Relaxed structures from a DFT study of CHCNH2 adsorbed on Ni/Si-terminated NiSi(111)

They can include metastable forms and reference structures, such as a clean host or a free molecule. Learned potentials proposed many of the starting structures, and made any amorphous part.

A slab (C2H3NNi42Si48), relaxed in rev-vdW-DF2 with the first 51 atoms held:
96
Lattice="12.2077 0 0 -3.6401 9.4845 0 0 0 25" pbc="T T F"
Si 10.925 0.632 6
Si 5.643 3.794 6
Si 0.36 6.955 6
Ni 10.224 2.833 6.214
Ni 4.942 5.995 6.214
Ni -0.341 9.156 6.214
Si 5.426 0.475 6.349
Si 0.144 3.637 6.349
Si 7.069 6.798 6.349
Si 1.746 1.488 6.425
Si 8.671 4.65 6.425
Si 3.389 7.811 6.425
Ni 3.874 2.291 6.56
Ni -1.409 5.453 6.56
Ni 5.516 8.614 6.56
Si 8.455 1.331 6.774
Si 3.172 4.492 6.774
Si -2.11 7.654 6.774
Ni 6.365 2.25 7.511
Ni 1.083 5.412 7.511
Ni 8.008 8.573 7.511
Ni -0.119 1.743 7.78
Ni 6.806 4.905 7.78
Ni 1.523 8.066 7.78
Si 9.998 2.662 8.517
Si 4.716 5.824 8.517
Si -0.567 8.985 8.517
Ni 2.372 1.702 8.731
Ni 9.297 4.863 8.731
Ni 4.015 8.025 8.731
Si 6.102 0.357 8.942
Si 4.499 2.505 8.866
Si 0.82 3.518 8.942
Si -0.783 5.667 8.866
Si 7.745 6.68 8.942
Si 6.142 8.828 8.866
Ni 8.229 1.16 9.077
Ni 2.947 4.321 9.077
Ni -2.336 7.483 9.077
Si 0.603 0.2 9.291
Si 7.528 3.361 9.291
Si 2.246 6.522 9.291
Ni 10.721 1.119 10.028
Ni 5.438 4.28 10.028
Ni 0.156 7.441 10.028
Ni 4.236 0.612 10.296
Ni -1.046 3.773 10.296
Ni 5.879 6.934 10.296
Si 2.147 1.531 11.033
Si 9.072 4.692 11.033
Si 3.789 7.854 11.033
Ni 6.713 0.551 11.222
Ni 1.445 3.744 11.248
Ni 8.364 6.863 11.232
Si 8.839 1.304 11.407
Si 3.586 4.508 11.421
Si -1.71 7.659 11.416
Si 5.175 2.365 11.488
Si -0.113 5.542 11.479
Si 6.804 8.674 11.506
Ni 7.318 3.156 11.577
Ni 2.015 6.328 11.595
Ni -3.257 9.483 11.583
Si -0.26 2.224 11.717
Si 6.579 5.389 11.789
Si 1.334 8.552 11.796
Ni 9.777 3.083 12.465
Ni -0.78 9.443 12.535
Ni 4.468 6.309 12.56
Ni -2.014 5.753 12.848
Ni 3.307 2.609 12.861
Ni 4.931 8.974 12.925
Si 6.55 0.287 13.647
Si 8.167 6.571 13.629
Ni 5.766 2.528 13.713
Si 1.276 3.416 13.66
Ni 7.379 8.813 13.747
Ni 0.399 5.613 13.75
Ni -0.375 1.769 13.863
Si 7.881 3.399 13.92
Si 9.627 1.234 14.007
Ni 6.371 5.071 13.989
Si 2.545 6.332 13.955
Si -1.046 7.521 14.018
Ni 1.145 8.16 13.98
Si -2.674 9.404 13.956
Si 4.198 4.394 14.051
Si 4.219 0.903 14.228
Si -1.165 3.984 14.15
Si 5.809 7.257 14.272
C 8.923 2.52 15.354
C 10.032 3.393 15.679
H 8.321 2.151 16.201
N 10.285 3.765 16.932
H -1.165 4.413 17.137
H 9.734 3.424 17.718

A slab (C2H3NNi42Si48), relaxed in rev-vdW-DF2 with the first 51 atoms held:
96
Lattice="12.2077 0 0 -3.6401 9.4845 0 0 0 25" pbc="T T F"
Si 10.925 0.632 6
Si 5.643 3.794 6
Si 0.36 6.955 6
Ni 10.224 2.833 6.214
Ni 4.942 5.995 6.214
Ni -0.341 9.156 6.214
Si 5.426 0.475 6.349
Si 0.144 3.637 6.349
Si 7.069 6.798 6.349
Si 1.746 1.488 6.425
Si 8.671 4.65 6.425
Si 3.389 7.811 6.425
Ni 3.874 2.291 6.56
Ni -1.409 5.453 6.56
Ni 5.516 8.614 6.56
Si 8.455 1.331 6.774
Si 3.172 4.492 6.774
Si -2.11 7.654 6.774
Ni 6.365 2.25 7.511
Ni 1.083 5.412 7.511
Ni 8.008 8.573 7.511
Ni -0.119 1.743 7.78
Ni 6.806 4.905 7.78
Ni 1.523 8.066 7.78
Si 9.998 2.662 8.517
Si 4.716 5.824 8.517
Si -0.567 8.985 8.517
Ni 2.372 1.702 8.731
Ni 9.297 4.863 8.731
Ni 4.015 8.025 8.731
Si 6.102 0.357 8.942
Si 4.499 2.505 8.866
Si 0.82 3.518 8.942
Si -0.783 5.667 8.866
Si 7.745 6.68 8.942
Si 6.142 8.828 8.866
Ni 8.229 1.16 9.077
Ni 2.947 4.321 9.077
Ni -2.336 7.483 9.077
Si 0.603 0.2 9.291
Si 7.528 3.361 9.291
Si 2.246 6.522 9.291
Ni 10.721 1.119 10.028
Ni 5.438 4.28 10.028
Ni 0.156 7.441 10.028
Ni 4.236 0.612 10.296
Ni -1.046 3.773 10.296
Ni 5.879 6.934 10.296
Si 2.147 1.531 11.033
Si 9.072 4.692 11.033
Si 3.789 7.854 11.033
Ni 6.721 0.557 11.23
Ni 1.437 3.729 11.231
Ni 8.355 6.875 11.249
Si 8.841 1.356 11.373
Si 3.58 4.513 11.418
Si -1.706 7.657 11.415
Si 5.164 2.366 11.501
Ni 7.29 3.167 11.539
Si -0.117 5.542 11.48
Si 6.792 8.694 11.453
Ni -3.249 9.472 11.55
Ni 2.015 6.332 11.592
Si -0.295 2.215 11.814
Si 6.58 5.383 11.806
Si 1.331 8.552 11.794
Ni -0.781 9.456 12.522
Ni 9.736 3.11 12.58
Ni 4.466 6.318 12.569
Ni 3.288 2.614 12.861
Ni -2.014 5.777 12.86
Ni 4.936 8.982 12.901
Si 6.563 0.314 13.645
Si 1.272 3.488 13.619
Si 8.176 6.584 13.64
Ni 7.415 8.824 13.627
Ni 5.741 2.544 13.734
Ni 0.395 5.663 13.747
Si 7.826 3.418 13.827
Si 0.981 0.003 13.939
Si 9.555 1.242 13.973
Ni -0.384 1.844 14.047
Si 4.18 4.402 14.032
Ni 6.349 5.103 14.016
Si 2.538 6.347 13.96
Si -1.058 7.567 14.025
Ni 1.147 8.183 13.983
Si 4.203 0.905 14.238
Si -1.175 4.072 14.233
Si 5.831 7.306 14.252
C 10.076 1.798 15.722
C 10.902 2.943 15.713
H -0.724 3.163 16.619
H 9.484 0.103 16.719
N 9.899 1.025 16.823
H 10.492 1.155 17.64

A slab (C2H3NNi42Si48), relaxed in rev-vdW-DF2 with the first 51 atoms held:
96
Lattice="12.2077 0 0 -3.6401 9.4845 0 0 0 25" pbc="T T F"
Si 10.925 0.632 6
Si 5.643 3.794 6
Si 0.36 6.955 6
Ni 10.224 2.833 6.214
Ni 4.942 5.995 6.214
Ni -0.341 9.156 6.214
Si 5.426 0.475 6.349
Si 0.144 3.637 6.349
Si 7.069 6.798 6.349
Si 1.746 1.488 6.425
Si 8.671 4.65 6.425
Si 3.389 7.811 6.425
Ni 3.874 2.291 6.56
Ni -1.409 5.453 6.56
Ni 5.516 8.614 6.56
Si 8.455 1.331 6.774
Si 3.172 4.492 6.774
Si -2.11 7.654 6.774
Ni 6.365 2.25 7.511
Ni 1.083 5.412 7.511
Ni 8.008 8.573 7.511
Ni -0.119 1.743 7.78
Ni 6.806 4.905 7.78
Ni 1.523 8.066 7.78
Si 9.998 2.662 8.517
Si 4.716 5.824 8.517
Si -0.567 8.985 8.517
Ni 2.372 1.702 8.731
Ni 9.297 4.863 8.731
Ni 4.015 8.025 8.731
Si 6.102 0.357 8.942
Si 4.499 2.505 8.866
Si 0.82 3.518 8.942
Si -0.783 5.667 8.866
Si 7.745 6.68 8.942
Si 6.142 8.828 8.866
Ni 8.229 1.16 9.077
Ni 2.947 4.321 9.077
Ni -2.336 7.483 9.077
Si 0.603 0.2 9.291
Si 7.528 3.361 9.291
Si 2.246 6.522 9.291
Ni 10.721 1.119 10.028
Ni 5.438 4.28 10.028
Ni 0.156 7.441 10.028
Ni 4.236 0.612 10.296
Ni -1.046 3.773 10.296
Ni 5.879 6.934 10.296
Si 2.147 1.531 11.033
Si 9.072 4.692 11.033
Si 3.789 7.854 11.033
Ni 6.726 0.555 11.237
Ni 1.431 3.726 11.241
Ni 8.351 6.88 11.257
Si 8.847 1.351 11.379
Si 3.578 4.506 11.419
Si -1.711 7.657 11.41
Si 6.787 8.698 11.449
Si 5.163 2.365 11.5
Ni 7.29 3.165 11.543
Si -0.113 5.543 11.471
Ni 2.018 6.33 11.593
Ni -3.255 9.48 11.558
Si -0.304 2.212 11.806
Si 6.585 5.38 11.803
Si 1.335 8.548 11.792
Ni -0.77 9.448 12.508
Ni 9.732 3.103 12.577
Ni 4.473 6.311 12.556
Ni -2.003 5.775 12.847
Ni 3.283 2.608 12.863
Ni 4.948 8.988 12.914
Si 6.558 0.304 13.645
Si 1.262 3.455 13.624
Ni 7.433 8.783 13.61
Ni 5.723 2.527 13.735
Ni 0.411 5.656 13.736
Si 8.189 6.547 13.65
Si 7.818 3.355 13.846
Si -2.64 9.454 13.925
Si 9.508 1.262 14.027
Ni -0.398 1.787 14.026
Si 4.187 4.397 14.035
Ni 6.362 5.072 14.009
Si 2.553 6.331 13.957
Si -1.04 7.554 14.025
Ni 1.162 8.17 13.983
Si 4.192 0.888 14.243
Si -1.155 4.06 14.186
Si 5.848 7.279 14.224
C 10.35 1.734 15.624
C 10.908 3.019 15.782
H 10.437 1.017 16.452
N -0.693 3.419 16.937
H -0.128 4.264 16.924
H -0.438 2.726 17.638

A slab (C2H3NNi42Si48), relaxed in rev-vdW-DF2 with the first 51 atoms held:
96
Lattice="12.2077 0 0 -3.6401 9.4845 0 0 0 25" pbc="T T F"
Si 10.925 0.632 6
Si 5.643 3.794 6
Si 0.36 6.955 6
Ni 10.224 2.833 6.214
Ni 4.942 5.995 6.214
Ni -0.341 9.156 6.214
Si 5.426 0.475 6.349
Si 0.144 3.637 6.349
Si 7.069 6.798 6.349
Si 1.746 1.488 6.425
Si 8.671 4.65 6.425
Si 3.389 7.811 6.425
Ni 3.874 2.291 6.56
Ni -1.409 5.453 6.56
Ni 5.516 8.614 6.56
Si 8.455 1.331 6.774
Si 3.172 4.492 6.774
Si -2.11 7.654 6.774
Ni 6.365 2.25 7.511
Ni 1.083 5.412 7.511
Ni 8.008 8.573 7.511
Ni -0.119 1.743 7.78
Ni 6.806 4.905 7.78
Ni 1.523 8.066 7.78
Si 9.998 2.662 8.517
Si 4.716 5.824 8.517
Si -0.567 8.985 8.517
Ni 2.372 1.702 8.731
Ni 9.297 4.863 8.731
Ni 4.015 8.025 8.731
Si 6.102 0.357 8.942
Si 4.499 2.505 8.866
Si 0.82 3.518 8.942
Si -0.783 5.667 8.866
Si 7.745 6.68 8.942
Si 6.142 8.828 8.866
Ni 8.229 1.16 9.077
Ni 2.947 4.321 9.077
Ni -2.336 7.483 9.077
Si 0.603 0.2 9.291
Si 7.528 3.361 9.291
Si 2.246 6.522 9.291
Ni 10.721 1.119 10.028
Ni 5.438 4.28 10.028
Ni 0.156 7.441 10.028
Ni 4.236 0.612 10.296
Ni -1.046 3.773 10.296
Ni 5.879 6.934 10.296
Si 2.147 1.531 11.033
Si 9.072 4.692 11.033
Si 3.789 7.854 11.033
Ni 6.721 0.54 11.224
Ni 8.382 6.886 11.204
Si 8.856 1.323 11.407
Ni 1.41 3.733 11.365
Si 3.571 4.502 11.432
Si -1.699 7.672 11.409
Si 5.185 2.364 11.46
Si -0.118 5.544 11.465
Si 6.813 8.682 11.502
Ni 7.311 3.167 11.575
Ni 2.036 6.321 11.593
Ni -3.259 9.482 11.576
Si -0.349 2.193 11.791
Si 6.638 5.397 11.774
Si 1.305 8.551 11.79
Ni 9.753 3.122 12.508
Ni 4.513 6.305 12.533
Ni -0.813 9.453 12.552
Ni 3.304 2.59 12.812
Ni -2.016 5.793 12.828
Ni 4.921 8.942 12.864
Si 6.528 0.284 13.63
Si 8.192 6.649 13.608
Ni 5.73 2.511 13.706
Ni 0.444 5.703 13.67
Ni 7.339 8.861 13.74
Si 1.312 3.265 13.827
Si 0.907 0.059 13.95
Si 2.629 6.608 13.901
Si 9.476 1.253 14.048
Ni -0.525 1.863 14.008
Si 7.865 3.173 13.953
Si 4.329 4.349 13.954
Ni 6.485 5.027 13.961
Si -1.093 7.558 14.041
Ni 1.08 8.239 13.991
Si -1.122 4.069 14.121
Si 4.165 0.951 14.252
Si 5.835 7.216 14.265
C 3.063 5.137 15.158
C 1.836 4.365 15.305
H 3.523 5.516 16.085
N 1.241 4.283 16.508
H 0.349 3.794 16.592
H 1.512 4.902 17.27

A slab (C2H3NNi42Si48), relaxed in rev-vdW-DF2 with the first 51 atoms held:
96
Lattice="12.2077 0 0 -3.6401 9.4845 0 0 0 25" pbc="T T F"
Si 10.925 0.632 6
Si 5.643 3.794 6
Si 0.36 6.955 6
Ni 10.224 2.833 6.214
Ni 4.942 5.995 6.214
Ni -0.341 9.156 6.214
Si 5.426 0.475 6.349
Si 0.144 3.637 6.349
Si 7.069 6.798 6.349
Si 1.746 1.488 6.425
Si 8.671 4.65 6.425
Si 3.389 7.811 6.425
Ni 3.874 2.291 6.56
Ni -1.409 5.453 6.56
Ni 5.516 8.614 6.56
Si 8.455 1.331 6.774
Si 3.172 4.492 6.774
Si -2.11 7.654 6.774
Ni 6.365 2.25 7.511
Ni 1.083 5.412 7.511
Ni 8.008 8.573 7.511
Ni -0.119 1.743 7.78
Ni 6.806 4.905 7.78
Ni 1.523 8.066 7.78
Si 9.998 2.662 8.517
Si 4.716 5.824 8.517
Si -0.567 8.985 8.517
Ni 2.372 1.702 8.731
Ni 9.297 4.863 8.731
Ni 4.015 8.025 8.731
Si 6.102 0.357 8.942
Si 4.499 2.505 8.866
Si 0.82 3.518 8.942
Si -0.783 5.667 8.866
Si 7.745 6.68 8.942
Si 6.142 8.828 8.866
Ni 8.229 1.16 9.077
Ni 2.947 4.321 9.077
Ni -2.336 7.483 9.077
Si 0.603 0.2 9.291
Si 7.528 3.361 9.291
Si 2.246 6.522 9.291
Ni 10.721 1.119 10.028
Ni 5.438 4.28 10.028
Ni 0.156 7.441 10.028
Ni 4.236 0.612 10.296
Ni -1.046 3.773 10.296
Ni 5.879 6.934 10.296
Si 2.147 1.531 11.033
Si 9.072 4.692 11.033
Si 3.789 7.854 11.033
Ni 6.739 0.559 11.212
Ni 1.437 3.732 11.239
Ni 8.35 6.885 11.267
Si 8.873 1.363 11.411
Si 3.567 4.514 11.386
Si -1.711 7.648 11.418
Si 5.188 2.366 11.469
Si -0.097 5.53 11.522
Si 6.818 8.704 11.464
Ni 0.382 0.008 11.589
Ni 7.317 3.166 11.568
Ni 2.039 6.355 11.594
Si -0.313 2.231 11.794
Si 6.608 5.382 11.783
Si 1.325 8.562 11.774
Ni -0.809 9.441 12.531
Ni 9.779 3.15 12.562
Ni 4.461 6.288 12.582
Ni 3.295 2.56 12.805
Ni 4.927 8.952 12.803
Ni -1.986 5.775 12.885
Si 6.555 0.278 13.604
Si 1.324 3.47 13.64
Ni 5.729 2.502 13.703
Si 8.149 6.601 13.671
Ni 7.345 8.826 13.705
Ni 0.53 5.708 13.767
Si 0.924 0.012 13.945
Si 7.86 3.177 13.939
Si 4.208 4.331 13.908
Ni 1.122 8.195 13.939
Si 9.517 1.224 14.012
Ni -0.477 1.864 13.985
Ni 6.425 4.997 13.953
Si 2.696 6.471 14.127
Si -1.064 7.559 14.053
Si 4.191 0.892 14.223
Si -1.025 4.086 14.233
Si 5.735 7.285 14.263
C 3.553 6.801 15.844
C 4.901 7.089 15.889
H 1.744 6.61 16.818
H 5.405 7.268 16.846
N 2.749 6.71 16.933
H 3.093 6.933 17.863
